Relaxed structures: BeCu2SnSe4

In BeCu2SnSe4, a fraction x of the Se atoms was replaced by S. Every composition used one cell of 8 atoms with 4 of these sites, and the atoms and the lattice relaxed.

BeCu2SnSe4 (I-4), relaxed in LDA (GPAW):
{"group": "I-4", "cell": {"a": 5.495, "c": 10.861}, "sites": [["Be", "2b", 0, 0, 0.5], ["Cu", "2a", 0, 0, 0], ["Cu", "2d", 0, 0.5, 0.75], ["Se", "8g", 0.2224, 0.2546, 0.612], ["Sn", "2c", 0, 0.5, 0.25]]}

BeCu2SnSe4 (I-4), relaxed in r2SCAN-L (VASP):
{"group": "I-4", "cell": {"a": 5.619, "c": 11.053}, "sites": [["Be", "2b", 0, 0, 0.5], ["Cu", "2a", 0, 0, 0], ["Cu", "2d", 0, 0.5, 0.75], ["Se", "8g", 0.2232, 0.2496, 0.6126], ["Sn", "2c", 0, 0.5, 0.25]]}

BeCu2SnSe4 (I-4), relaxed in r2SCAN+SOC (our DFT code):
{"group": "I-4", "cell": {"a": 5.594, "c": 11.015}, "sites": [["Be", "2b", 0, 0, 0.5], ["Cu", "2a", 0, 0, 0], ["Cu", "2d", 0, 0.5, 0.75], ["Se", "8g", 0.224, 0.2507, 0.6129], ["Sn", "2c", 0, 0.5, 0.25]]}

BeCu2SnSe3S (P1), relaxed in PBEsol (our DFT code):
8
Lattice="-2.7334 2.7118 5.396 2.7441 -2.7502 5.4209 2.7381 2.7549 -5.4155" pbc="T T T"
Se 1.367 3.958 -1.217
Se 1.549 1.327 1.212
Sn 0.039 2.757 2.709
Cu 2.675 -0.08 2.791
S 1.373 -1.235 4.198
Cu 2.686 -2.662 5.358
Be 0.073 -0.066 5.371
Se 1.235 1.382 6.613

BeCu2SnSe3S (P1), relaxed in r2SCAN (our DFT code):
8
Lattice="-2.7571 2.7346 5.4228 2.7697 -2.7739 5.4491 2.7601 2.7769 -5.4427" pbc="T T T"
Se 1.397 3.998 -1.235
Se 1.552 1.357 1.229
Sn 0.037 2.778 2.722
Cu 2.699 -0.081 2.806
S 1.365 -1.256 4.209
Cu 2.711 -2.684 5.386
Be 0.074 -0.067 5.398
Se 1.258 1.373 6.658

BeCu2SnSe2S2 (C2), relaxed in PBEsol (our DFT code):
{"group": "C2", "cell": {"a": 7.618, "b": 10.69, "c": 5.381, "beta": 134.69}, "sites": [["Be", "2a", 0, 0.5069, 0], ["Cu", "2a", 0, 0.0119, 0], ["Cu", "2b", 0, 0.2339, 0.5], ["S", "4c", 0.2465, 0.6121, 0.0223], ["Se", "4c", 0.2194, 0.3878, 0.4786], ["Sn", "2b", 0, 0.7473, 0.5]]}

BeCu2SnSe2S2 (C2), relaxed in r2SCAN (our DFT code):
{"group": "C2", "cell": {"a": 7.689, "b": 10.743, "c": 5.425, "beta": 134.71}, "sites": [["Be", "2a", 0, 0.5069, 0], ["Cu", "2a", 0, 0.0119, 0], ["Cu", "2b", 0, 0.234, 0.5], ["S", "4c", 0.2427, 0.6131, 0.017], ["Se", "4c", 0.2216, 0.3868, 0.4772], ["Sn", "2b", 0, 0.7475, 0.5]]}

BeCu2SnSe2S2 (C2), relaxed in LDA (GPAW):
{"group": "C2", "cell": {"a": 7.549, "b": 10.598, "c": 5.333, "beta": 134.73}, "sites": [["Be", "2a", 0, 0.5069, 0], ["Cu", "2a", 0, 0.0116, 0], ["Cu", "2b", 0, 0.2345, 0.5], ["S", "4c", 0.2471, 0.6122, 0.0226], ["Se", "4c", 0.2198, 0.3877, 0.4791], ["Sn", "2b", 0, 0.7472, 0.5]]}

BeCu2SnSe2S2 (C2), relaxed in r2SCAN-L (VASP):
{"group": "C2", "cell": {"a": 7.714, "b": 10.77, "c": 5.441, "beta": 134.66}, "sites": [["Be", "2a", 0, 0.5069, 0], ["Cu", "2a", 0, 0.0126, 0], ["Cu", "2b", 0, 0.2332, 0.5], ["S", "4c", 0.241, 0.6128, 0.0161], ["Se", "4c", 0.2209, 0.3872, 0.4757], ["Sn", "2b", 0, 0.7474, 0.5]]}

BeCu2SnSe2S2 (C2), relaxed in r2SCAN+SOC (our DFT code):
{"group": "C2", "cell": {"a": 7.689, "b": 10.741, "c": 5.424, "beta": 134.71}, "sites": [["Be", "2a", 0, 0.5069, 0], ["Cu", "2a", 0, 0.012, 0], ["Cu", "2b", 0, 0.2339, 0.5], ["S", "4c", 0.2426, 0.6131, 0.0168], ["Se", "4c", 0.2217, 0.3868, 0.4772], ["Sn", "2b", 0, 0.7475, 0.5]]}

BeCu2SnSeS3 (P1), relaxed in PBEsol (our DFT code):
8
Lattice="-2.6507 2.6657 5.2623 2.6798 -2.6488 5.2686 2.6581 2.6563 -5.2538" pbc="T T T"
S 1.344 3.834 -1.174
Cu 0.079 0.052 -0.061
Be 2.629 2.599 -0.025
S 1.491 1.31 1.189
Cu 2.61 0.08 2.726
Sn 0.047 2.633 2.652
S 1.341 -1.193 4.089
Se 1.193 1.37 6.447

BeCu2SnSeS3 (P1), relaxed in r2SCAN (our DFT code):
8
Lattice="-2.6743 2.6893 5.288 2.7064 -2.6724 5.2956 2.6792 2.6773 -5.2794" pbc="T T T"
S 1.375 3.873 -1.19
Cu 0.08 0.052 -0.061
Be 2.651 2.62 -0.024
S 1.494 1.34 1.206
Cu 2.636 0.078 2.74
Sn 0.045 2.656 2.664
S 1.333 -1.214 4.099
Se 1.216 1.362 6.491

BeCu2SnS4 (I-4), relaxed in HSE06 (our DFT code):
{"group": "I-4", "cell": {"a": 5.341, "c": 10.425}, "sites": [["Be", "2b", 0, 0, 0.5], ["Cu", "2a", 0, 0, 0], ["Cu", "2d", 0, 0.5, 0.75], ["S", "8g", 0.225, 0.2405, 0.6136], ["Sn", "2c", 0, 0.5, 0.25]]}

BeCu2SnS4 (I-4), relaxed in PBEsol (our DFT code):
{"group": "I-4", "cell": {"a": 5.261, "c": 10.386}, "sites": [["Be", "2b", 0, 0, 0.5], ["Cu", "2a", 0, 0, 0], ["Cu", "2d", 0, 0.5, 0.75], ["S", "8g", 0.222, 0.2508, 0.6122], ["Sn", "2c", 0, 0.5, 0.25]]}

BeCu2SnS4 (I-4), relaxed in r2SCAN (our DFT code):
{"group": "I-4", "cell": {"a": 5.306, "c": 10.438}, "sites": [["Be", "2b", 0, 0, 0.5], ["Cu", "2a", 0, 0, 0], ["Cu", "2d", 0, 0.5, 0.75], ["S", "8g", 0.2238, 0.247, 0.6132], ["Sn", "2c", 0, 0.5, 0.25]]}

BeCu2SnS4 (I-4), relaxed in LDA (GPAW):
{"group": "I-4", "cell": {"a": 5.214, "c": 10.301}, "sites": [["Be", "2b", 0, 0, 0.5], ["Cu", "2a", 0, 0, 0], ["Cu", "2d", 0, 0.5, 0.75], ["S", "8g", 0.2224, 0.2512, 0.6123], ["Sn", "2c", 0, 0.5, 0.25]]}

BeCu2SnS4 (I-4), relaxed in r2SCAN-L (VASP):
{"group": "I-4", "cell": {"a": 5.316, "c": 10.445}, "sites": [["Be", "2b", 0, 0, 0.5], ["Cu", "2a", 0, 0, 0], ["Cu", "2d", 0, 0.5, 0.75], ["S", "8g", 0.223, 0.2456, 0.6128], ["Sn", "2c", 0, 0.5, 0.25]]}

BeCu2SnS4 (I-4), relaxed in r2SCAN+SOC (our DFT code):
{"group": "I-4", "cell": {"a": 5.306, "c": 10.435}, "sites": [["Be", "2b", 0, 0, 0.5], ["Cu", "2a", 0, 0, 0], ["Cu", "2d", 0, 0.5, 0.75], ["S", "8g", 0.2238, 0.247, 0.6132], ["Sn", "2c", 0, 0.5, 0.25]]}
